Relaxed structures: P63/mmc Ru(0001) on Pnma YAlO3(110)

8 cells of Ru(0001) on 1 of YAlO3(110), with [11-20] along [001]; the film is strained by −3.0% and −4.3% in the plane and +1.8% along its normal. The learned potential PET-MAD placed the film on the substrate, for up to three pairs of terminations. DFT then relaxed up to 6 Å on each side of the interface, with the rest of the substrate held and the rest of the film rigid, and the same atoms of each slab alone.

The interface (Al18O54Ru48Y18), relaxed in r2SCAN+rVV10:
138
Lattice="5.168 0 0 0 9.0734 0 0 0 46.08" pbc="T T F"
O 2.146 6.541 7.024
Y 0.045 6.351 7.234
O 4.309 8.33 7.241
O 4.183 4.306 7.262
Al 2.788 7.779 8.118
Al 0.048 3.441 8.339
O 1.379 2.341 8.582
Y 0.005 0.426 8.907
Y 2.775 4.698 9.145
O 0.608 4.949 9.111
O 2.961 0.229 9.226
O 3.736 6.667 9.22
O 1.109 7.567 9.185
O 4.057 2.684 9.469
Al 2.515 1.803 10.147
Al 0.07 6.343 10.272
O 1.034 0.924 10.92
O 2.125 3.394 11.09
Y 2.522 8.016 11.096
O 4.142 5.136 11.287
O 1.532 6.013 11.366
O 4.735 7.771 11.406
Y 5.091 3.11 11.555
O 3.626 1.167 11.661
Al 2.582 4.793 12.32
Al 5.161 0.245 12.371
O 1.518 8.413 13.076
Y 0.061 6.433 13.226
O 0.429 1.8 13.36
O 3.65 3.608 13.448
O 1.066 4.398 13.453
O 3.013 6.207 13.54
Y 2.645 1.573 13.674
O 4.102 8.667 13.824
Al 0 3.227 14.526
Al 2.584 7.763 14.526
O 1.066 6.86 15.228
Y 2.523 4.88 15.379
O 2.155 0.247 15.512
O 4.102 2.055 15.6
O 1.518 2.846 15.605
O 4.739 4.654 15.693
Y 5.107 0.02 15.827
O 3.65 7.114 15.977
Al 2.584 1.674 16.679
Al 0 6.211 16.679
O 1.518 5.307 17.381
Y 0.061 3.328 17.531
O 0.429 7.768 17.665
O 3.65 0.502 17.753
O 1.066 1.293 17.758
O 3.013 3.101 17.845
Y 2.645 7.541 17.979
O 4.102 5.562 18.13
Al 0 0.121 18.831
Al 2.584 4.658 18.831
O 1.066 3.755 19.534
Y 2.523 1.775 19.684
O 2.155 6.215 19.817
O 4.102 8.023 19.905
O 1.518 8.814 19.91
O 4.739 1.548 19.998
Y 5.107 5.989 20.132
O 3.65 4.009 20.282
Al 0.009 3.102 20.991
Al 2.581 7.641 21.015
O 1.548 2.191 21.697
Y 0.067 0.249 21.838
O 0.428 4.665 21.933
O 3.634 6.431 22.037
O 1.031 7.295 22.055
Y 2.639 4.401 22.24
O 3.015 9.047 22.228
O 4.157 2.437 22.465
Al 5.142 6.088 23.06
Al 2.65 1.55 23.209
O 1.1 0.692 23.936
O 2.197 3.12 24.103
O 1.49 5.729 24.076
Y 2.462 7.764 24.148
O 4.109 4.82 24.215
O 4.649 7.514 24.258
Y 5.158 2.821 24.549
O 3.753 0.931 24.671
Al 2.465 4.619 25.164
Al 5.136 9.024 25.174
Y 0.017 6.072 25.974
O 1.188 8.094 26.048
O 1.026 4.077 26.132
O 2.951 6 26.204
Ru 1.306 3.776 28.234
Ru 1.332 8.317 28.206
Ru 0.025 1.503 28.29
Ru 2.679 6.034 28.296
Ru 2.622 1.524 28.36
Ru 3.92 3.766 28.391
Ru 3.929 8.337 28.381
Ru 0.062 6.055 28.581
Ru 1.326 0.746 30.443
Ru 3.922 0.749 30.448
Ru 2.62 3.012 30.45
Ru 2.619 7.551 30.439
Ru 0.037 3.01 30.452
Ru 1.349 5.271 30.541
Ru 3.908 5.274 30.529
Ru 0.03 7.579 30.526
Ru 0.038 1.5 32.628
Ru 2.622 1.496 32.626
Ru 1.331 3.756 32.637
Ru 3.917 3.757 32.649
Ru 1.338 8.31 32.634
Ru 3.905 8.304 32.648
Ru 0.039 6.034 32.656
Ru 2.621 6.046 32.664
Ru 1.331 0.745 34.831
Ru 3.915 0.745 34.831
Ru 0.039 3.013 34.831
Ru 2.623 3.013 34.831
Ru 1.331 5.282 34.831
Ru 3.915 5.282 34.831
Ru 0.039 7.55 34.831
Ru 2.623 7.55 34.831
Ru 0.039 1.507 37.005
Ru 2.623 1.507 37.005
Ru 1.331 3.775 37.005
Ru 3.915 3.775 37.005
Ru 0.039 6.043 37.005
Ru 2.623 6.043 37.005
Ru 1.331 8.312 37.005
Ru 3.915 8.312 37.005
Ru 1.332 0.742 39.11
Ru 3.916 0.742 39.11
Ru 0.04 3.01 39.11
Ru 2.624 3.01 39.11
Ru 1.332 5.278 39.11
Ru 3.916 5.278 39.11
Ru 0.04 7.547 39.11
Ru 2.624 7.547 39.11

The strained slab of P63/mmc Ru(0001) alone (Ru48), relaxed in r2SCAN+rVV10:
48
Lattice="5.168 0 0 0 9.0734 0 0 0 24" pbc="T T F"
Ru 0.057 1.487 6.618
Ru 2.641 1.487 6.618
Ru 1.349 3.755 6.618
Ru 3.933 3.755 6.618
Ru 0.057 6.024 6.618
Ru 2.641 6.024 6.618
Ru 1.349 8.292 6.618
Ru 3.933 8.292 6.618
Ru 1.349 0.73 8.73
Ru 3.933 0.73 8.73
Ru 0.057 2.998 8.73
Ru 2.641 2.998 8.73
Ru 1.349 5.266 8.73
Ru 3.933 5.266 8.73
Ru 0.057 7.535 8.73
Ru 2.641 7.535 8.73
Ru 0.057 1.485 10.888
Ru 2.641 1.485 10.888
Ru 1.349 3.753 10.888
Ru 3.933 3.753 10.888
Ru 0.057 6.021 10.888
Ru 2.641 6.021 10.888
Ru 1.349 8.29 10.888
Ru 3.933 8.29 10.888
Ru 1.349 0.733 13.078
Ru 3.933 0.733 13.078
Ru 0.057 3.002 13.078
Ru 2.641 3.002 13.078
Ru 1.349 5.27 13.078
Ru 3.933 5.27 13.078
Ru 0.057 7.538 13.078
Ru 2.641 7.538 13.078
Ru 0.057 1.495 15.253
Ru 2.641 1.495 15.253
Ru 1.349 3.763 15.253
Ru 3.933 3.763 15.253
Ru 0.057 6.032 15.253
Ru 2.641 6.032 15.253
Ru 1.349 8.3 15.253
Ru 3.933 8.3 15.253
Ru 1.35 0.73 17.358
Ru 3.934 0.73 17.358
Ru 0.058 2.998 17.358
Ru 2.642 2.998 17.358
Ru 1.35 5.267 17.358
Ru 3.934 5.267 17.358
Ru 0.058 7.535 17.358
Ru 2.642 7.535 17.358

The interface (Al18O54Ru48Y18), relaxed in r2SCAN+rVV10:
138
Lattice="5.168 0 0 0 9.0734 0 0 0 46.08" pbc="T T F"
O 2.383 8.734 6.876
Y 2.731 1.771 7.09
O 4.943 1.735 7.265
O 3.487 3.882 7.498
Al 5.025 3.294 8.281
Al 2.568 7.864 8.325
O 1.556 2.393 8.89
Y 0.11 0.488 9.097
O 0.455 4.808 9.089
O 3.579 6.697 9.172
O 1.068 7.543 9.227
O 3.066 0.243 9.346
Y 2.64 4.615 9.379
O 4.135 2.613 9.729
Al 5.162 6.291 10.151
Al 2.603 1.785 10.397
O 1.098 0.877 11.047
Y 2.532 7.928 11.22
O 2.157 3.34 11.318
O 4.089 5.165 11.339
O 1.492 5.938 11.373
O 4.741 7.755 11.444
Y 5.124 3.164 11.648
O 3.651 1.126 11.805
Al 2.584 4.784 12.429
Al 5.166 0.235 12.464
O 1.518 8.413 13.164
Y 0.061 6.433 13.315
O 0.429 1.8 13.448
O 3.65 3.608 13.536
O 1.066 4.398 13.541
O 3.013 6.207 13.629
Y 2.645 1.573 13.763
O 4.102 8.667 13.913
Al 0 3.227 14.615
Al 2.584 7.763 14.615
O 1.066 6.86 15.317
Y 2.523 4.88 15.467
O 2.155 0.247 15.601
O 4.102 2.055 15.689
O 1.518 2.846 15.694
O 4.739 4.654 15.781
Y 5.107 0.02 15.915
O 3.65 7.114 16.066
Al 2.584 1.674 16.767
Al 0 6.211 16.767
O 1.518 5.307 17.469
Y 0.061 3.328 17.62
O 3.65 0.502 17.841
O 1.066 1.293 17.846
O 0.429 7.768 17.753
O 3.013 3.101 17.934
Y 2.645 7.541 18.068
O 4.102 5.562 18.218
Al 0 0.121 18.92
Al 2.584 4.658 18.92
O 1.066 3.755 19.622
Y 2.523 1.775 19.772
O 2.155 6.215 19.906
O 4.102 8.023 19.994
O 1.518 8.814 19.999
O 4.739 1.548 20.086
Y 5.107 5.989 20.22
O 3.65 4.009 20.37
Al 5.165 3.119 21.074
Al 2.588 7.637 21.07
O 1.5 2.22 21.771
Y 0.052 0.182 21.92
O 0.435 4.67 22.085
O 3.674 6.496 22.136
O 3.009 0.012 22.16
O 1.093 7.254 22.184
Y 2.642 4.492 22.363
O 4.063 2.505 22.516
Al 2.592 1.539 23.102
Al 0.02 6.104 23.346
O 1.147 0.673 23.887
Y 2.553 7.728 24.084
O 4.054 4.935 24.214
O 2.098 3.095 24.33
O 1.591 5.683 24.344
O 4.731 7.565 24.379
O 3.73 0.849 24.497
Y 5.024 2.94 24.518
Al 0.1 9.032 25.236
Al 2.676 4.644 25.348
Y 2.445 1.518 26.118
O 1.629 8.388 26.052
O 0.229 1.488 26.259
O 3.648 3.49 26.306
Ru 1.475 8.148 28.181
Ru 0.162 1.404 28.402
Ru 4.021 3.643 28.372
Ru 2.748 5.926 28.416
Ru 1.455 3.681 28.488
Ru 0.177 5.921 28.465
Ru 4.041 8.176 28.469
Ru 2.773 1.339 28.68
Ru 2.773 4.417 30.532
Ru 1.484 6.689 30.535
Ru 0.201 8.943 30.517
Ru 1.466 2.155 30.634
Ru 4.078 2.161 30.611
Ru 0.185 4.417 30.568
Ru 4.055 6.69 30.569
Ru 2.78 8.924 30.652
Ru 1.486 3.675 32.744
Ru 4.066 3.671 32.739
Ru 0.196 5.932 32.732
Ru 2.772 5.927 32.734
Ru 1.477 8.193 32.735
Ru 4.084 8.201 32.747
Ru 0.191 1.384 32.764
Ru 2.783 1.399 32.758
Ru 1.488 2.149 34.931
Ru 4.072 2.149 34.931
Ru 0.197 4.418 34.931
Ru 2.78 4.418 34.931
Ru 1.488 6.686 34.931
Ru 4.072 6.686 34.931
Ru 0.197 8.954 34.931
Ru 2.78 8.954 34.931
Ru 0.196 1.387 37.106
Ru 2.78 1.387 37.106
Ru 1.488 3.656 37.106
Ru 4.072 3.656 37.106
Ru 0.196 5.924 37.106
Ru 2.78 5.924 37.106
Ru 1.488 8.192 37.106
Ru 4.072 8.192 37.106
Ru 1.489 2.152 39.211
Ru 4.073 2.152 39.211
Ru 0.197 4.421 39.211
Ru 2.781 4.421 39.211
Ru 1.489 6.689 39.211
Ru 4.073 6.689 39.211
Ru 0.197 8.957 39.211
Ru 2.781 8.957 39.211
